Relaxed surfaces of AlZn (P63/mmc)

Miller indices refer to the conventional cell with roughly a = 2.8 Å, c = 27.5 Å. A slab's termination, or an adsorbate's site, needn't be the most stable one. Unless it was free, the lattice is the bulk crystal's, which may come from another functional.

A (0001) slab (6 Al and 6 Zn atoms), relaxed in RPBE with the first 8 atoms held:
12
Lattice="2.8627 0 0 -1.4313 2.4792 0 0 0 39.2597" pbc="T T F"
Al 1.431 0.826 11.508
Al 0 0 13.861
Al 0 1.653 16.214
Zn 1.431 0.826 18.508
Zn 0 1.653 20.752
Zn 1.431 0.826 22.996
Al 0 1.653 25.29
Al 0 0 27.643
Zn 1.431 0.826 6.84
Zn 0 1.653 9.192
Al 1.431 0.826 29.993
Zn 0 1.653 32.345

A (0001) slab with Cl added as an adsorbate (18 Al, 1 Cl and 18 Zn atoms), relaxed in RPBE with the first 30 atoms held:
37
Lattice="0 4.9583 0 -4.294 2.4792 0 0 0 39.2597" pbc="T T F"
Zn -1.431 0.826 5.59
Zn -2.863 3.306 5.59
Zn 0 3.306 5.59
Zn -2.863 1.653 7.942
Zn 0 1.653 7.942
Zn -1.431 4.132 7.942
Al -1.431 0.826 10.258
Al -2.863 3.306 10.258
Al 0 3.306 10.258
Al 0 0 12.611
Al -1.431 2.479 12.611
Al -2.863 4.958 12.611
Al -2.863 1.653 14.964
Al 0 1.653 14.964
Al -1.431 4.132 14.964
Zn -1.431 0.826 17.258
Zn -2.863 3.306 17.258
Zn 0 3.306 17.258
Zn -2.863 1.653 19.502
Zn 0 1.653 19.502
Zn -1.431 4.132 19.502
Zn -1.431 0.826 21.746
Zn -2.863 3.306 21.746
Zn 0 3.306 21.746
Al -2.863 1.653 24.04
Al 0 1.653 24.04
Al -1.431 4.132 24.04
Al 0 0 26.393
Al -1.431 2.479 26.393
Al -2.863 4.958 26.393
Al -1.411 0.814 28.736
Al -2.883 3.294 28.736
Al 0 3.33 28.736
Zn -2.768 1.598 31.068
Zn 0 1.762 31.068
Zn -1.526 4.077 31.068
Cl 0 0 32.989

A (0001) slab with Cl added as an adsorbate (18 Al, 1 Cl and 18 Zn atoms), relaxed in RPBE with the first 30 atoms held:
37
Lattice="0 4.9583 0 -4.294 2.4792 0 0 0 39.2597" pbc="T T F"
Zn -1.431 0.826 5.59
Zn -2.863 3.306 5.59
Zn 0 3.306 5.59
Zn -2.863 1.653 7.942
Zn 0 1.653 7.942
Zn -1.431 4.132 7.942
Al -1.431 0.826 10.258
Al -2.863 3.306 10.258
Al 0 3.306 10.258
Al 0 0 12.611
Al -1.431 2.479 12.611
Al -2.863 4.958 12.611
Al -2.863 1.653 14.964
Al 0 1.653 14.964
Al -1.431 4.132 14.964
Zn -1.431 0.826 17.258
Zn -2.863 3.306 17.258
Zn 0 3.306 17.258
Zn -2.863 1.653 19.502
Zn 0 1.653 19.502
Zn -1.431 4.132 19.502
Zn -1.431 0.826 21.746
Zn -2.863 3.306 21.746
Zn 0 3.306 21.746
Al -2.863 1.653 24.04
Al 0 1.653 24.04
Al -1.431 4.132 24.04
Al 0 0 26.393
Al -1.431 2.479 26.393
Al -2.863 4.958 26.393
Al -2.863 3.307 28.706
Al -0.001 3.305 28.706
Al -1.42 0.82 28.824
Zn -2.9 1.674 31.048
Zn -1.423 4.015 31.105
Zn -4.188 4.183 31.105
Cl -1.258 0.726 33.051

A (0001) slab with Cl added as an adsorbate (18 Al, 1 Cl and 18 Zn atoms), relaxed in RPBE with the first 30 atoms held:
37
Lattice="0 4.9583 0 -4.294 2.4792 0 0 0 39.2597" pbc="T T F"
Zn -2.863 1.653 5.664
Zn 0 1.653 5.664
Zn -1.431 4.132 5.664
Al -1.431 0.826 8.016
Al -2.863 3.306 8.016
Al 0 3.306 8.016
Al 0 0 10.367
Al -1.431 2.479 10.367
Al -2.863 4.958 10.367
Al -2.863 1.653 12.72
Al 0 1.653 12.72
Al -1.431 4.132 12.72
Zn -1.431 0.826 15.014
Zn -2.863 3.306 15.014
Zn 0 3.306 15.014
Zn -2.863 1.653 17.258
Zn 0 1.653 17.258
Zn -1.431 4.132 17.258
Zn -1.431 0.826 19.502
Zn -2.863 3.306 19.502
Zn 0 3.306 19.502
Al -2.863 1.653 21.796
Al 0 1.653 21.796
Al -1.431 4.132 21.796
Al 0 0 24.149
Al -1.431 2.479 24.149
Al -2.863 4.958 24.149
Al -1.431 0.826 26.502
Al -2.863 3.306 26.502
Al 0 3.306 26.502
Zn -4.292 4.131 28.777
Zn -1.431 4.134 28.777
Zn -2.85 1.66 28.894
Zn -1.326 0.78 31.139
Zn -0.06 3.271 31.106
Zn -2.851 3.42 31.139
Cl -2.792 1.693 33.071

A (0001) slab with Cl added as an adsorbate (18 Al, 1 Cl and 18 Zn atoms), relaxed in RPBE with the first 30 atoms held:
37
Lattice="0 4.9583 0 -4.294 2.4792 0 0 0 39.2597" pbc="T T F"
Zn -1.431 0.826 5.59
Zn -2.863 3.306 5.59
Zn 0 3.306 5.59
Zn -2.863 1.653 7.942
Zn 0 1.653 7.942
Zn -1.431 4.132 7.942
Al -1.431 0.826 10.258
Al -2.863 3.306 10.258
Al 0 3.306 10.258
Al 0 0 12.611
Al -1.431 2.479 12.611
Al -2.863 4.958 12.611
Al -2.863 1.653 14.964
Al 0 1.653 14.964
Al -1.431 4.132 14.964
Zn -1.431 0.826 17.258
Zn -2.863 3.306 17.258
Zn 0 3.306 17.258
Zn -2.863 1.653 19.502
Zn 0 1.653 19.502
Zn -1.431 4.132 19.502
Zn -1.431 0.826 21.746
Zn -2.863 3.306 21.746
Zn 0 3.306 21.746
Al -2.863 1.653 24.04
Al 0 1.653 24.04
Al -1.431 4.132 24.04
Al 0 0 26.393
Al -1.431 2.479 26.393
Al -2.863 4.958 26.393
Al -1.417 0.835 28.744
Al -2.877 3.314 28.744
Al 0 3.289 28.744
Zn -2.863 1.653 31.004
Zn -1.431 4.132 31.004
Zn 0 1.653 31.218
Cl 0 1.653 33.445

A (0001) slab with OH added as an adsorbate (18 Al, 1 H, 1 O and 18 Zn atoms), relaxed in RPBE with the first 30 atoms held:
38
Lattice="0 4.9583 0 -4.294 2.4792 0 0 0 39.2597" pbc="T T F"
Zn -1.431 0.826 5.59
Zn -2.863 3.306 5.59
Zn 0 3.306 5.59
Zn -2.863 1.653 7.942
Zn 0 1.653 7.942
Zn -1.431 4.132 7.942
Al -1.431 0.826 10.258
Al -2.863 3.306 10.258
Al 0 3.306 10.258
Al 0 0 12.611
Al -1.431 2.479 12.611
Al -2.863 4.958 12.611
Al -2.863 1.653 14.964
Al 0 1.653 14.964
Al -1.431 4.132 14.964
Zn -1.431 0.826 17.258
Zn -2.863 3.306 17.258
Zn 0 3.306 17.258
Zn -2.863 1.653 19.502
Zn 0 1.653 19.502
Zn -1.431 4.132 19.502
Zn -1.431 0.826 21.746
Zn -2.863 3.306 21.746
Zn 0 3.306 21.746
Al -2.863 1.653 24.04
Al 0 1.653 24.04
Al -1.431 4.132 24.04
Al 0 0 26.393
Al -1.431 2.479 26.393
Al -2.863 4.958 26.393
Al -1.415 0.816 28.726
Al -2.88 3.295 28.726
Al 0 3.325 28.725
Zn -0.001 1.805 31.075
Zn -1.564 4.055 31.075
Zn -2.731 6.534 31.075
O 0 0 32.282
H -4.293 2.479 33.256

A (0001) slab with OH added as an adsorbate (18 Al, 1 H, 1 O and 18 Zn atoms), relaxed in RPBE with the first 30 atoms held:
38
Lattice="0 4.9583 0 -4.294 2.4792 0 0 0 39.2597" pbc="T T F"
Zn -1.431 0.826 5.59
Zn -2.863 3.306 5.59
Zn 0 3.306 5.59
Zn -2.863 1.653 7.942
Zn 0 1.653 7.942
Zn -1.431 4.132 7.942
Al -1.431 0.826 10.258
Al -2.863 3.306 10.258
Al 0 3.306 10.258
Al 0 0 12.611
Al -1.431 2.479 12.611
Al -2.863 4.958 12.611
Al -2.863 1.653 14.964
Al 0 1.653 14.964
Al -1.431 4.132 14.964
Zn -1.431 0.826 17.258
Zn -2.863 3.306 17.258
Zn 0 3.306 17.258
Zn -2.863 1.653 19.502
Zn 0 1.653 19.502
Zn -1.431 4.132 19.502
Zn -1.431 0.826 21.746
Zn -2.863 3.306 21.746
Zn 0 3.306 21.746
Al -2.863 1.653 24.04
Al 0 1.653 24.04
Al -1.431 4.132 24.04
Al 0 0 26.393
Al -1.431 2.479 26.393
Al -2.863 4.958 26.393
Al -2.864 3.305 28.711
Al 0 3.305 28.711
Al -1.433 5.784 28.791
Zn -1.436 3.994 31.071
Zn -4.186 4.195 31.068
Zn -2.986 6.678 31.071
O -1.447 5.779 32.34
H -1.453 5.776 33.317

A (0001) slab with OH added as an adsorbate (18 Al, 1 H, 1 O and 18 Zn atoms), relaxed in RPBE with the first 30 atoms held:
38
Lattice="0 4.9583 0 -4.294 2.4792 0 0 0 39.2597" pbc="T T F"
Zn -2.863 1.653 5.664
Zn 0 1.653 5.664
Zn -1.431 4.132 5.664
Al -1.431 0.826 8.016
Al -2.863 3.306 8.016
Al 0 3.306 8.016
Al 0 0 10.367
Al -1.431 2.479 10.367
Al -2.863 4.958 10.367
Al -2.863 1.653 12.72
Al 0 1.653 12.72
Al -1.431 4.132 12.72
Zn -1.431 0.826 15.014
Zn -2.863 3.306 15.014
Zn 0 3.306 15.014
Zn -2.863 1.653 17.258
Zn 0 1.653 17.258
Zn -1.431 4.132 17.258
Zn -1.431 0.826 19.502
Zn -2.863 3.306 19.502
Zn 0 3.306 19.502
Al -2.863 1.653 21.796
Al 0 1.653 21.796
Al -1.431 4.132 21.796
Al 0 0 24.149
Al -1.431 2.479 24.149
Al -2.863 4.958 24.149
Al -1.431 0.826 26.502
Al -2.863 3.306 26.502
Al 0 3.306 26.502
Zn -4.254 4.135 28.803
Zn -1.425 4.073 28.795
Zn -2.954 6.649 28.859
Zn -1.48 5.775 30.888
Zn -0.119 3.173 31.301
Zn -2.843 3.404 31.293
O -3.569 6.971 32.66
H -4.217 7.341 33.286
